Relaxed structures from a DFT study of Co on Al's site in ScAl7N8 (Cm)

They can include metastable forms and reference structures, such as a clean host or a free molecule. Learned potentials proposed many of the starting structures, and made any amorphous part.

A periodic cell (Al27CoN32Sc4, charge +1, atomic moments summing to 4.4 μB), relaxed in r2SCAN:
64
Lattice="-5.0116 6.3218 5.4805 5.0116 6.3218 -5.4805 -5.0257 6.3218 -5.484" pbc="T T T"
Al 0.014 11.024 -8.23
N -0.643 9.479 -7.422
Al -2.519 9.463 -7.311
Co -2.463 12.645 -7.312
N -0.528 12.645 -7.301
Al 0.019 6.323 -5.462
N 1.972 6.323 -5.472
Al -5.002 9.486 -5.461
N -3.047 9.478 -5.467
Sc -0.003 9.483 -5.488
N 2.069 9.487 -5.484
N -2.899 12.645 -5.488
Al -5.001 15.803 -5.461
N -3.047 15.812 -5.467
Al 2.551 7.911 -4.563
N -0.588 7.812 -4.496
Al -2.475 7.883 -4.539
N -5.613 7.995 -4.501
N -5.596 10.986 -4.509
Al -2.463 11.038 -4.522
N -0.593 11.152 -4.495
N -5.597 14.303 -4.509
Al -2.463 14.251 -4.522
N -5.613 17.294 -4.501
N -3.093 4.729 -2.727
Al -0.004 4.765 -2.735
N 1.935 4.752 -2.726
Al -4.997 7.943 -2.75
N -3.093 7.917 -2.727
Al -0.004 7.88 -2.735
N 1.935 7.894 -2.726
N -3.086 11.048 -2.727
Al -4.995 11.053 -2.742
Al 0.027 11.084 -2.731
Al -4.995 14.236 -2.742
N -3.086 14.242 -2.727
N -0.648 6.323 -1.938
N -5.655 9.489 -1.941
Al -2.514 12.645 -1.85
N -0.631 12.645 -1.938
Al -2.444 3.164 -1.828
N -0.523 3.166 -1.83
Al -2.531 6.323 -1.839
Al -7.531 9.505 -1.831
Al -2.444 9.481 -1.828
N -0.523 9.48 -1.83
Al -7.457 12.645 -1.832
N -5.543 12.645 -1.829
Al -4.983 6.323 0.05
N -3.04 6.323 0.016
Sc 0.022 6.323 -0.023
Sc -5.015 9.484 -0.007
N -2.944 9.481 -0.003
N -7.964 12.645 -0.007
Al -2.456 4.732 0.941
Al -2.457 7.914 0.941
Al -7.486 11.085 0.942
Al -2.461 11.057 0.918
N -5.604 7.815 0.985
N -5.6 11.155 0.985
Al -4.984 7.883 2.749
N -3.077 4.757 2.75
N -3.077 7.889 2.751
Sc -5.011 6.323 5.476

A periodic cell (Al27CoN32Sc4, charge +3, atomic moments summing to 0.8 μB), relaxed in r2SCAN:
64
Lattice="-5.0116 6.3218 5.4805 5.0116 6.3218 -5.4805 -5.0257 6.3218 -5.484" pbc="T T T"
Al 0.012 10.98 -8.24
N -0.646 9.46 -7.416
Al -2.508 9.427 -7.27
Co -2.429 12.634 -7.31
N -0.623 12.635 -7.297
N -2.817 12.635 -5.594
N -2.921 6.312 -5.474
Al 0.015 6.313 -5.45
N 1.971 6.313 -5.468
Al -5.006 9.478 -5.452
N -3.05 9.458 -5.452
Sc 0.01 9.464 -5.48
N 2.078 9.463 -5.46
Sc -4.991 12.635 -5.502
Al -5.006 15.792 -5.453
N -3.05 15.812 -5.453
Al 2.576 7.881 -4.58
N -0.575 7.801 -4.467
Al -2.474 7.869 -4.515
N -5.605 7.979 -4.497
N -5.589 10.988 -4.508
Al -2.445 10.983 -4.511
N -0.592 11.134 -4.49
N -5.589 14.282 -4.508
Al -2.445 14.287 -4.511
N -5.605 17.29 -4.497
Al -5 7.967 -2.759
N -3.107 4.725 -2.7
Al -0.043 4.764 -2.703
N 1.959 4.843 -2.659
N 1.959 7.782 -2.659
N -3.107 7.902 -2.7
Al -0.043 7.862 -2.702
N -3.085 11.045 -2.735
Al -4.996 11.055 -2.739
Al 0.025 11.072 -2.719
Al -4.996 14.215 -2.739
N -3.085 14.224 -2.734
N -0.666 6.313 -1.904
N -5.658 9.488 -1.936
N -0.626 12.635 -1.932
Al -2.445 3.148 -1.814
N -0.518 3.158 -1.82
Al -2.539 6.313 -1.814
Al -7.519 9.52 -1.79
Al -2.445 9.478 -1.813
N -0.518 9.468 -1.821
Al -7.449 12.635 -1.825
N -5.539 12.635 -1.815
Al -2.509 12.634 -1.846
N -3.06 6.313 0.026
Sc -5.003 9.484 0
N -2.935 9.484 0.021
Sc -10.009 12.634 -0.01
Al -4.981 6.313 0.099
Al -2.452 4.719 0.947
Al -2.452 7.907 0.948
Al -2.436 11.066 0.9
N -5.604 7.813 0.991
Al -7.486 11.078 0.966
N -5.586 11.146 1.014
N -3.078 4.735 2.755
Al -4.987 7.876 2.762
N -3.078 7.891 2.755

A periodic cell (Al27CoN32Sc4, charge +3, atomic moments summing to 2.6 μB), relaxed in r2SCAN:
64
Lattice="-5.0116 6.3218 5.4805 5.0116 6.3218 -5.4805 -5.0257 6.3218 -5.484" pbc="T T T"
Al 0.018 10.973 -8.251
N -0.645 9.466 -7.414
Al -2.503 9.427 -7.272
Co -2.454 12.633 -7.29
N -0.607 12.634 -7.277
Al 0.017 6.312 -5.462
Al -5.005 9.485 -5.454
N -3.049 9.468 -5.453
Sc 0.008 9.467 -5.479
N 2.077 9.471 -5.47
Sc -4.995 12.634 -5.481
N -2.819 12.634 -5.523
Al -5.005 15.783 -5.453
N -3.049 15.8 -5.453
Al 2.566 7.883 -4.605
N -0.579 7.798 -4.478
Al -2.473 7.865 -4.529
N -5.611 7.983 -4.504
N -5.593 10.984 -4.5
Al -2.445 10.985 -4.486
N -0.592 11.137 -4.483
N -5.593 14.284 -4.5
Al -2.446 14.282 -4.486
N -5.61 17.284 -4.504
Al -4.993 7.972 -2.771
N -3.102 4.732 -2.711
Al -0.039 4.767 -2.722
N 1.975 4.823 -2.711
N 1.976 7.8 -2.711
N -3.101 7.892 -2.711
Al -0.038 7.856 -2.722
N -3.081 11.034 -2.718
Al -4.991 11.051 -2.733
Al 0.031 11.07 -2.717
Al -4.991 14.216 -2.733
N -3.081 14.233 -2.718
N -0.641 6.312 -1.902
N -5.656 9.479 -1.934
N -0.625 12.634 -1.937
Al -2.445 3.157 -1.816
N -0.508 3.168 -1.826
Al -2.522 6.312 -1.813
Al -7.515 9.519 -1.792
Al -2.445 9.466 -1.816
N -0.508 9.455 -1.825
Al -7.445 12.634 -1.822
N -5.539 12.634 -1.822
Al -2.507 12.633 -1.846
N -3.058 6.312 0.023
Sc -5.004 9.479 0.001
N -2.935 9.475 0.01
Sc -10.018 12.634 -0.014
N -7.948 12.634 -0.001
N -3.045 12.634 0.002
Al -4.98 6.313 0.101
Al -2.455 4.72 0.947
Al -2.454 7.904 0.946
Al -2.445 11.063 0.875
N -5.604 7.809 0.997
Al -7.485 11.081 0.952
N -5.591 11.148 1.002
N -3.075 4.735 2.755
Al -4.979 7.876 2.763
N -3.074 7.889 2.755

A periodic cell (Al27CoN32Sc4, atomic moments summing to 3.6 μB), relaxed in r2SCAN:
64
Lattice="-5.0116 6.3218 5.4805 5.0116 6.3218 -5.4805 -5.0257 6.3218 -5.484" pbc="T T T"
Al 0.02 11.044 -8.206
N -0.637 9.48 -7.417
Al -2.519 9.478 -7.325
Al -2.446 12.642 -7.306
N -0.534 12.642 -7.307
Co 0.032 6.32 -5.47
N 2.066 6.32 -5.476
Al -4.99 9.476 -5.458
N -3.038 9.478 -5.469
Sc -0.021 9.455 -5.478
N 2.053 9.476 -5.482
Sc -5.029 12.642 -5.469
N -2.954 12.642 -5.481
Al -4.99 15.808 -5.458
N -3.038 15.807 -5.469
Al -2.504 7.877 -4.534
Al 2.556 7.92 -4.536
N -5.599 7.999 -4.486
N -5.613 10.959 -4.506
Al -2.466 11.071 -4.544
N -0.584 11.146 -4.505
Al -2.466 14.213 -4.544
N -5.613 14.325 -4.506
N -5.599 17.286 -4.486
N -0.623 7.805 -4.448
Al -4.989 11.032 -2.751
Al -4.989 14.253 -2.751
N -3.087 4.728 -2.716
Al 0.034 4.76 -2.708
N 1.939 4.754 -2.723
Al -4.992 7.918 -2.726
N -3.087 7.913 -2.716
Al 0.034 7.88 -2.708
N 1.939 7.887 -2.723
N -3.08 11.044 -2.734
Al 0.031 11.077 -2.744
N -3.08 14.24 -2.734
N -0.624 12.642 -1.963
N -0.627 6.32 -1.92
N -5.647 9.482 -1.937
N -5.547 12.642 -1.896
Al -2.505 12.642 -1.862
Al -2.443 3.159 -1.826
N -0.524 3.153 -1.82
Al -2.513 6.32 -1.837
Al -7.53 9.484 -1.844
Al -2.442 9.482 -1.826
N -0.523 9.487 -1.82
Al -7.465 12.642 -1.83
Al -4.983 6.32 0.021
N -3.032 6.32 0.017
Sc -5.033 9.507 0.002
N -2.958 9.486 -0.002
N -7.995 12.642 -0.01
Sc -0.037 12.642 -0.011
Al -2.471 4.723 0.94
Al -2.47 7.917 0.94
Al -2.456 11.042 0.944
Al -7.515 11.086 0.946
N -5.595 7.815 0.975
N -5.634 11.157 1.032
Al -4.98 7.884 2.737
N -3.074 4.751 2.754
N -3.074 7.889 2.754

A periodic cell (Al27CoN32Sc4, charge +2), relaxed in r2SCAN:
64
Lattice="-5.0116 6.3218 5.4805 5.0116 6.3218 -5.4805 -5.0257 6.3218 -5.484" pbc="T T T"
Al 0.008 11.057 -8.214
N -0.633 9.5 -7.402
Al -2.52 9.477 -7.318
Al -2.437 12.642 -7.296
N -0.527 12.643 -7.302
Co 0.005 6.321 -5.457
N 1.878 6.321 -5.461
Al -4.999 9.485 -5.454
N -3.026 9.47 -5.457
Sc -0.025 9.471 -5.477
N 2.041 9.491 -5.483
N -2.972 12.642 -5.481
Al -5 15.8 -5.454
N -3.026 15.816 -5.456
N -0.57 7.687 -4.509
Al -2.536 7.866 -4.543
N -5.633 7.988 -4.504
Al 2.528 7.952 -4.518
N -5.616 10.971 -4.472
Al -2.472 11.081 -4.54
N -0.583 11.144 -4.496
Al -2.473 14.204 -4.54
N -5.616 14.315 -4.471
N -5.633 17.297 -4.504
N -3.083 4.73 -2.735
Al 0.061 4.778 -2.681
N 1.941 4.752 -2.717
Al -5.002 7.907 -2.734
N -3.081 7.911 -2.736
Al 0.06 7.863 -2.681
N 1.941 7.889 -2.715
Al -4.971 10.995 -2.731
N -3.084 11.039 -2.728
Al 0.018 11.082 -2.73
N -3.085 14.247 -2.728
Al -4.971 14.29 -2.73
N -0.64 6.321 -1.936
N -5.645 9.465 -1.922
Al -2.545 12.643 -1.883
N -0.666 12.642 -1.928
Al -2.449 3.168 -1.827
N -0.528 3.174 -1.835
Al -2.529 6.321 -1.836
Al -7.533 9.486 -1.837
Al -2.449 9.473 -1.827
N -0.528 9.468 -1.835
Al -7.5 12.644 -1.815
N -5.517 12.642 -1.763
Al -4.98 6.322 0.029
N -3.029 6.32 0.019
Sc -0.023 6.322 0.013
Sc -5.039 9.493 0.004
N -2.973 9.473 -0.002
N -7.995 12.643 -0.007
Sc -0.015 12.642 -0.008
Al -7.548 11.099 0.939
Al -2.48 4.732 0.952
N -5.596 7.82 0.985
Al -2.481 7.909 0.951
Al -2.485 11.012 0.961
N -5.583 11.278 0.971
N -3.075 4.76 2.77
Al -4.994 7.882 2.751
N -3.076 7.882 2.769

A periodic cell (Al27CoN32Sc4, charge +2, atomic moments summing to 1.8 μB), relaxed in r2SCAN:
64
Lattice="-5.0116 6.3218 5.4805 5.0116 6.3218 -5.4805 -5.0257 6.3218 -5.484" pbc="T T T"
Al 0.012 11.059 -8.213
N -0.625 9.491 -7.416
Al -2.512 9.474 -7.323
Al -2.431 12.642 -7.298
N -0.525 12.642 -7.305
Al -4.993 9.469 -5.463
N -3.013 9.46 -5.46
Sc -0.031 9.458 -5.486
N 2.034 9.483 -5.485
Sc -5.034 12.642 -5.458
N -2.958 12.642 -5.483
Al -4.992 15.815 -5.463
N -3.013 15.824 -5.46
Al -2.461 11.076 -4.55
Al -2.461 14.208 -4.55
N -0.568 7.689 -4.454
Al -2.523 7.866 -4.531
N -5.628 7.973 -4.508
Al 2.532 7.952 -4.52
N -5.614 10.95 -4.501
N -0.574 11.14 -4.503
N -5.614 14.334 -4.501
N -5.628 17.311 -4.508
Al -4.965 10.997 -2.765
Al -4.965 14.287 -2.765
N -3.081 4.73 -2.733
Al 0.063 4.771 -2.662
N 1.947 4.752 -2.715
Al -4.999 7.903 -2.733
N -3.081 7.91 -2.733
Al 0.063 7.869 -2.662
N 1.947 7.889 -2.715
N -3.075 11.036 -2.741
Al 0.025 11.081 -2.737
N -3.075 14.248 -2.741
N -0.636 6.32 -1.922
N -5.636 9.471 -1.936
Al -2.54 12.642 -1.904
N -0.659 12.642 -1.932
Al -2.448 3.165 -1.827
N -0.524 3.164 -1.836
Al -2.527 6.32 -1.834
Al -7.523 9.488 -1.842
Al -2.447 9.475 -1.827
N -0.523 9.476 -1.836
Al -7.471 12.642 -1.839
N -5.49 12.642 -1.843
Al -4.974 6.32 0.019
N -3.026 6.32 0.015
Sc -5.041 9.503 -0.006
N -2.977 9.48 -0.005
Sc -10.015 12.642 -0.022
N -7.946 12.642 -0.016
Co -5.023 12.641 -0.004
N -3.128 12.642 -0.001
Al -2.476 4.729 0.938
Al -2.476 7.911 0.937
Al -7.534 11.097 0.95
N -5.585 7.822 0.977
Al -2.48 11.01 0.961
N -5.579 11.271 1.027
Al -4.987 7.882 2.743
N -3.065 4.759 2.762
N -3.065 7.881 2.762

A periodic cell (Al27CoN32Sc4, charge +2, atomic moments summing to 3.6 μB), relaxed in r2SCAN:
64
Lattice="-5.0116 6.3218 5.4805 5.0116 6.3218 -5.4805 -5.0257 6.3218 -5.484" pbc="T T T"
Al 0.023 11.053 -8.209
N -0.626 9.488 -7.411
Al -2.513 9.473 -7.327
Al -2.431 12.643 -7.301
N -0.525 12.641 -7.31
Co 0.053 6.322 -5.463
N 1.987 6.33 -5.47
Al -4.984 9.481 -5.461
N -3.01 9.469 -5.464
Sc -0.033 9.458 -5.485
N 2.036 9.479 -5.485
Sc -5.036 12.641 -5.466
N -2.959 12.641 -5.486
Al -4.984 15.802 -5.46
N -3.013 15.813 -5.465
N -0.588 7.682 -4.468
Al -2.557 7.861 -4.535
N -5.603 7.999 -4.498
Al 2.562 7.956 -4.517
N -5.613 10.959 -4.496
Al -2.461 11.079 -4.546
N -0.575 11.14 -4.51
Al -2.463 14.203 -4.547
N -5.613 14.323 -4.497
N -5.603 17.286 -4.497
Al -4.972 11.007 -2.755
Al -4.972 14.274 -2.754
N -3.078 4.729 -2.726
Al 0.056 4.774 -2.669
N 1.941 4.754 -2.723
Al -4.989 7.907 -2.73
N -3.078 7.91 -2.726
Al 0.06 7.871 -2.665
N 1.943 7.888 -2.721
N -3.079 11.044 -2.734
Al 0.033 11.08 -2.745
N -3.08 14.241 -2.736
N -0.638 12.642 -1.958
N -0.636 6.321 -1.932
N -5.637 9.471 -1.933
Al -2.512 12.644 -1.896
Al -2.449 3.161 -1.828
N -0.524 3.165 -1.839
Al -2.525 6.32 -1.832
Al -7.524 9.488 -1.846
Al -2.448 9.479 -1.829
N -0.524 9.475 -1.837
Al -7.497 12.639 -1.831
N -5.541 12.635 -1.818
Al -4.975 6.321 0.016
N -3.027 6.321 0.015
Sc -5.047 9.507 -0.006
N -2.977 9.488 -0.006
N -8.002 12.641 -0.012
Sc -0.038 12.644 -0.018
Al -2.476 4.729 0.939
Al -2.477 7.913 0.939
Al -7.57 11.096 0.944
N -5.587 7.824 0.969
Al -2.449 11.008 0.965
N -5.617 11.278 1.004
Al -4.979 7.882 2.734
N -3.068 4.751 2.757
N -3.067 7.887 2.757

A periodic cell (Al27CoN32Sc4, charge +4, atomic moments summing to 2 μB), relaxed in r2SCAN:
64
Lattice="-5.0116 6.3218 5.4805 5.0116 6.3218 -5.4805 -5.0257 6.3218 -5.484" pbc="T T T"
Al -0.01 11.057 -8.092
N -0.653 9.469 -7.389
Al -2.517 9.408 -7.282
N -0.551 12.647 -7.272
Al -2.437 12.651 -7.27
Al -2.524 15.794 -7.317
N 2.035 9.438 -5.485
N -3.098 9.468 -5.458
Sc -0.035 9.476 -5.454
N -3.008 12.638 -5.478
N -3.063 15.767 -5.481
Al -5.034 9.469 -5.427
Al -2.497 11.077 -4.551
Al -2.468 14.196 -4.56
N -5.621 7.959 -4.472
Al -2.576 7.965 -4.456
Al 2.555 7.983 -4.466
N -5.646 10.938 -4.488
N -0.616 11.172 -4.508
N -5.66 14.335 -4.495
N -5.362 17.315 -4.508
N -0.698 7.822 -4.42
Al -5.003 10.993 -2.755
Al -0.019 11.048 -2.752
Al -5.005 14.282 -2.766
N -3.107 4.702 -2.676
N 2.01 4.707 -2.708
Al -5.016 7.906 -2.67
N -3.119 7.894 -2.684
Al 0.034 7.852 -2.695
N 1.927 7.869 -2.713
N -3.11 11.03 -2.724
N -3.105 14.227 -2.738
Al 0.195 4.733 -2.404
N -0.624 6.267 -1.961
Al -7.557 12.605 -1.977
N -5.647 12.637 -1.976
Al -2.516 12.627 -1.975
N -0.66 12.647 -1.947
Al -2.465 3.133 -1.819
N -0.543 3.149 -1.836
Al -2.525 6.299 -1.829
N -0.559 9.45 -1.846
N -5.635 9.483 -1.847
Al -2.471 9.466 -1.814
Sc 0.049 0.083 -0.072
Co -5.708 12.782 -0.129
N -3.037 6.3 0.018
Al -4.988 6.356 0.039
Al -0.002 9.403 -0.045
N -2.95 9.482 0.023
N -7.788 12.593 0.004
Sc -0.062 6.325 0.05
Sc -5.024 9.686 0.065
N -2.999 12.507 0.095
N -4.214 11.989 0.29
Al -2.502 4.703 0.93
N -5.587 7.919 0.935
Al -2.515 7.887 0.936
Al -2.275 10.893 1.032
Al -8.13 10.99 0.978
N -3.128 4.703 2.74
Al -5.016 7.894 2.704
N -3.129 7.876 2.753

A periodic cell (Al27CoN32Sc4, charge -2, atomic moments summing to 2 μB), relaxed in r2SCAN:
64
Lattice="-5.0116 6.3218 5.4805 5.0116 6.3218 -5.4805 -5.0257 6.3218 -5.484" pbc="T T T"
Al 0.019 11.037 -8.186
N -0.65 9.473 -7.419
Al -2.525 9.477 -7.324
Al -2.451 12.644 -7.306
N -0.542 12.643 -7.302
Al -2.527 15.806 -7.323
N 2.304 6.324 -5.463
Sc -0.016 9.387 -5.468
N -3.042 9.481 -5.472
N 2.07 9.466 -5.468
N -2.938 12.646 -5.474
Al -4.99 15.815 -5.458
N -3.055 15.803 -5.474
Al -4.981 9.471 -5.447
Sc -5.015 12.642 -5.435
Al -2.489 7.859 -4.53
Al 2.575 7.906 -4.526
N -5.57 8.016 -4.458
N -5.611 10.946 -4.511
Al -2.45 11.062 -4.547
N -0.574 11.138 -4.53
Al -2.445 14.232 -4.547
N -5.618 14.339 -4.523
N -5.572 17.267 -4.457
N -0.657 7.848 -4.409
Al 0.025 11.072 -2.764
Al -5.001 14.248 -2.762
N -3.101 4.728 -2.681
Al 0.016 4.761 -2.703
N 1.935 4.756 -2.713
Al -4.989 7.926 -2.707
N -3.092 7.909 -2.691
Al 0.015 7.872 -2.727
N 1.933 7.884 -2.715
Al -4.997 11.049 -2.733
N -3.073 11.039 -2.745
N -3.079 14.245 -2.739
N -5.67 9.483 -1.951
N -0.614 12.646 -2.017
N -5.62 12.656 -2.038
N -0.62 6.324 -1.873
N -0.525 3.139 -1.793
Al -2.438 3.154 -1.812
Al -2.503 6.319 -1.82
Al -2.435 9.487 -1.819
N -0.523 9.499 -1.811
Al -7.488 12.644 -1.837
Al -2.513 12.639 -1.839
Co -4.948 12.548 -0.162
Al -4.987 6.331 0.023
N -3.034 6.319 0.03
N -2.928 9.494 0.004
Sc -5.017 9.624 -0.008
N -8.047 12.64 -0.016
Sc -0.14 12.643 -0.019
Al -2.465 4.714 0.944
N -5.581 7.847 0.946
Al -2.472 7.928 0.939
Al -2.443 11.059 0.947
Al -7.518 11.094 0.958
N -5.698 11.091 1.121
N -3.092 4.739 2.744
Al -4.989 7.899 2.713
N -3.092 7.905 2.742

A periodic cell (Al27CoN32Sc4, charge -4), relaxed in r2SCAN:
64
Lattice="-5.0116 6.3218 5.4805 5.0116 6.3218 -5.4805 -5.0257 6.3218 -5.484" pbc="T T T"
Al -0.022 11.022 -8.189
N -0.645 9.443 -7.409
Al -2.516 9.451 -7.305
Al -2.442 12.642 -7.297
N -0.546 12.644 -7.302
Sc 0.033 9.228 -5.475
N -3.092 9.465 -5.48
N 2.125 9.502 -5.507
N -2.919 12.643 -5.463
N -3.098 15.816 -5.482
Sc -5.001 12.641 -5.434
Co 0.509 6.294 -5.018
Al -2.59 7.83 -4.553
Al 2.476 7.887 -4.554
Al -2.437 11.026 -4.579
N -0.558 11.081 -4.581
Al -2.436 14.26 -4.579
N -5.614 8.029 -4.452
N -5.605 10.943 -4.532
N -5.604 14.338 -4.532
N -5.619 17.257 -4.453
N -0.795 7.79 -4.405
Al 0.062 4.868 -2.81
Al 0.056 7.78 -2.803
N -3.072 11.026 -2.778
Al 0.035 11.046 -2.808
Al -5.006 11.068 -2.751
Al -5.006 14.216 -2.754
N -3.073 14.259 -2.778
N -3.145 4.737 -2.689
N 1.983 4.729 -2.65
Al -5.029 7.942 -2.708
N -3.14 7.901 -2.693
N 1.977 7.91 -2.658
N -5.644 12.643 -2.101
N -0.598 12.642 -2.116
N -0.517 3.166 -1.857
N -5.656 9.518 -1.926
N -0.517 9.475 -1.857
Al -2.489 12.643 -1.934
Al -2.427 3.176 -1.846
Al -2.525 6.319 -1.828
N -0.649 6.321 -1.842
Al -7.528 9.509 -1.825
Al -2.426 9.463 -1.848
Al -7.47 12.642 -1.839
N -8.158 12.643 -0.063
N -2.548 12.649 -0.099
Sc -0.289 12.643 -0.056
Al -0.004 3.141 0.002
Al -4.996 6.323 0.019
N -3.047 6.319 0.03
N -2.878 9.454 -0.03
Al -0.01 9.5 0.003
Sc -4.97 9.747 0.007
Al -2.455 4.719 0.929
N -5.569 7.886 0.9
Al -2.454 7.919 0.928
Al -7.614 11.129 0.928
Al -2.549 11.079 0.923
N -5.823 11.176 1.078
N -3.089 4.731 2.724
Al -4.977 7.917 2.672
N -3.089 7.908 2.723

A periodic cell (Al27CoN32Sc4, charge -4, atomic moments summing to 1.8 μB), relaxed in r2SCAN:
64
Lattice="-5.0116 6.3218 5.4805 5.0116 6.3218 -5.4805 -5.0257 6.3218 -5.484" pbc="T T T"
Al -0.003 11.041 -8.158
N -0.666 9.485 -7.386
Al -2.532 9.477 -7.314
Al -2.454 12.642 -7.296
N -0.547 12.641 -7.27
Al -2.53 15.804 -7.33
N 2.351 6.326 -5.452
Sc 0.012 9.342 -5.455
N -3.041 9.48 -5.47
N 2.105 9.466 -5.465
N -2.925 12.644 -5.464
N -3.025 15.803 -5.479
Al -4.977 15.935 -5.518
Al -4.977 9.465 -5.425
Sc -5.007 12.663 -5.395
Al -2.425 14.244 -4.554
Al -2.486 7.847 -4.538
Al 2.621 7.9 -4.529
N -5.539 7.999 -4.466
N -5.586 10.951 -4.486
Al -2.416 11.052 -4.543
N -0.54 11.118 -4.504
N -5.593 14.397 -4.546
N -0.664 7.827 -4.419
N -5.643 17.255 -4.373
N -3.055 11.022 -2.768
Al -5.012 14.281 -2.758
N -3.092 14.275 -2.759
N -3.119 4.733 -2.673
Al -0.001 4.763 -2.688
N 1.91 4.757 -2.692
Al 0.001 7.838 -2.746
Al -4.994 7.905 -2.723
N -3.104 7.886 -2.693
N 1.928 7.871 -2.721
Al 0.027 11.074 -2.657
Al -4.985 11.071 -2.642
N -5.675 12.708 -2.119
N -0.695 12.701 -2.085
N -5.69 9.448 -1.98
N -0.563 9.415 -1.857
Al -2.435 3.157 -1.814
N -0.528 3.15 -1.784
Al -2.502 6.316 -1.811
N -0.621 6.312 -1.841
Al -2.443 9.467 -1.833
Al -7.498 12.648 -1.834
Al -2.578 12.649 -1.837
Co -4.835 12.42 -0.239
Sc -5.005 9.695 -0.055
Sc -0.17 12.54 -0.095
N -3.018 6.323 0.042
N -2.92 9.48 -0.007
N -8.035 12.659 -0.02
Al -4.98 6.327 0.059
N -5.566 7.87 0.923
Al -2.446 7.947 0.941
Al -7.527 11.114 0.942
Al -2.439 4.713 0.954
Al -2.48 11.055 0.954
N -5.722 11.108 1.151
N -3.077 4.735 2.731
Al -5.01 7.92 2.694
N -3.113 7.919 2.737

A periodic cell (Al27CoN32Sc4, charge -3, atomic moments summing to 1.3 μB), relaxed in r2SCAN:
64
Lattice="-5.0116 6.3218 5.4805 5.0116 6.3218 -5.4805 -5.0257 6.3218 -5.484" pbc="T T T"
Al 0.012 11.036 -8.189
N -0.671 9.486 -7.428
Al -2.537 9.478 -7.329
Al -2.455 12.643 -7.315
N -0.546 12.641 -7.307
Al -2.54 15.805 -7.32
Sc 0.006 9.313 -5.498
N -3.053 9.479 -5.482
N 2.099 9.481 -5.467
N -2.928 12.645 -5.482
Al -4.999 15.807 -5.451
N -3.067 15.808 -5.476
N 2.393 6.337 -5.439
Al -4.985 9.486 -5.436
Sc -5.005 12.637 -5.409
Al -2.43 11.051 -4.566
N -0.556 11.113 -4.556
Al -2.432 14.24 -4.559
Al -2.503 7.85 -4.536
Al 2.585 7.928 -4.521
N -5.561 8.03 -4.452
N -5.597 10.953 -4.472
N -5.602 14.332 -4.5
N -5.573 17.259 -4.457
N -0.684 7.837 -4.393
N -3.047 11.028 -2.773
Al 0.011 11.07 -2.779
N -3.066 14.254 -2.756
N -3.108 4.732 -2.675
Al -0.003 4.771 -2.713
N 1.919 4.758 -2.724
Al -4.991 7.926 -2.705
N -3.097 7.905 -2.684
Al 0 7.868 -2.725
N 1.92 7.882 -2.718
Al -4.998 14.234 -2.707
Al -4.982 11.065 -2.646
N -5.682 12.666 -2.054
N -5.693 9.463 -1.951
N -0.634 12.644 -2.037
N -0.621 6.322 -1.851
N -0.528 3.145 -1.793
Al -2.437 3.155 -1.815
Al -2.504 6.319 -1.811
Al -2.434 9.486 -1.822
N -0.525 9.498 -1.81
Al -7.512 12.648 -1.828
Al -2.557 12.637 -1.829
Co -4.761 12.512 -0.199
Al -4.988 6.328 0.024
N -3.032 6.315 0.037
N -2.892 9.466 0.005
Sc -4.986 9.688 -0.036
N -8.092 12.643 -0.018
Sc -0.198 12.646 -0.027
N -5.571 7.859 0.928
Al -2.45 11.045 0.935
Al -2.452 4.718 0.959
Al -2.457 7.915 0.951
Al -7.534 11.109 0.951
N -5.722 11.135 1.114
N -3.108 4.735 2.746
Al -5.003 7.9 2.701
N -3.111 7.911 2.74

A periodic cell (Al27CoN32Sc4, charge -1, atomic moments summing to 2.8 μB), relaxed in r2SCAN:
64
Lattice="-5.0116 6.3218 5.4805 5.0116 6.3218 -5.4805 -5.0257 6.3218 -5.484" pbc="T T T"
Al 0.02 11.038 -8.2
N -0.645 9.474 -7.423
Al -2.523 9.478 -7.326
Al -2.451 12.642 -7.307
N -0.538 12.642 -7.306
Al -2.523 15.806 -7.326
Co 0.075 6.32 -5.479
N 2.179 6.32 -5.471
Sc -0.02 9.443 -5.477
Al -4.988 9.475 -5.457
N -3.046 9.483 -5.472
N 2.063 9.47 -5.478
Sc -5.026 12.642 -5.466
N -2.951 12.642 -5.479
Al -4.988 15.809 -5.456
N -3.046 15.801 -5.472
Al -2.491 7.875 -4.534
Al 2.567 7.911 -4.532
N -5.585 8.008 -4.475
N -5.615 10.956 -4.515
Al -2.465 11.067 -4.543
N -0.586 11.147 -4.51
Al -2.465 14.217 -4.542
N -5.614 14.328 -4.515
N -5.585 17.276 -4.475
N -0.639 7.862 -4.43
Al -5.001 11.047 -2.752
Al 0.031 11.075 -2.751
Al -5.001 14.237 -2.752
N -3.092 4.728 -2.706
Al 0.018 4.755 -2.719
N 1.934 4.755 -2.719
Al -4.991 7.924 -2.72
N -3.091 7.913 -2.706
Al 0.019 7.885 -2.719
N 1.934 7.885 -2.719
N -3.082 11.044 -2.733
N -3.083 14.24 -2.733
N -5.579 12.642 -1.953
N -0.614 12.642 -1.983
N -0.625 6.32 -1.909
N -5.655 9.489 -1.942
Al -2.5 12.642 -1.85
N -0.527 3.144 -1.812
Al -2.442 3.157 -1.822
Al -2.509 6.32 -1.833
Al -2.441 9.484 -1.822
N -0.526 9.496 -1.811
Al -7.462 12.642 -1.83
Al -4.988 6.32 0.022
N -3.036 6.32 0.021
Sc -5.031 9.519 0.004
N -2.948 9.492 0.002
N -8.015 12.642 -0.01
Sc -0.074 12.642 -0.012
Al -2.469 4.718 0.939
Al -2.469 7.922 0.939
Al -7.503 11.087 0.946
Al -2.445 11.051 0.949
N -5.597 7.814 0.97
N -5.652 11.1 1.051
N -3.081 4.745 2.747
Al -4.981 7.887 2.73
N -3.081 7.896 2.747
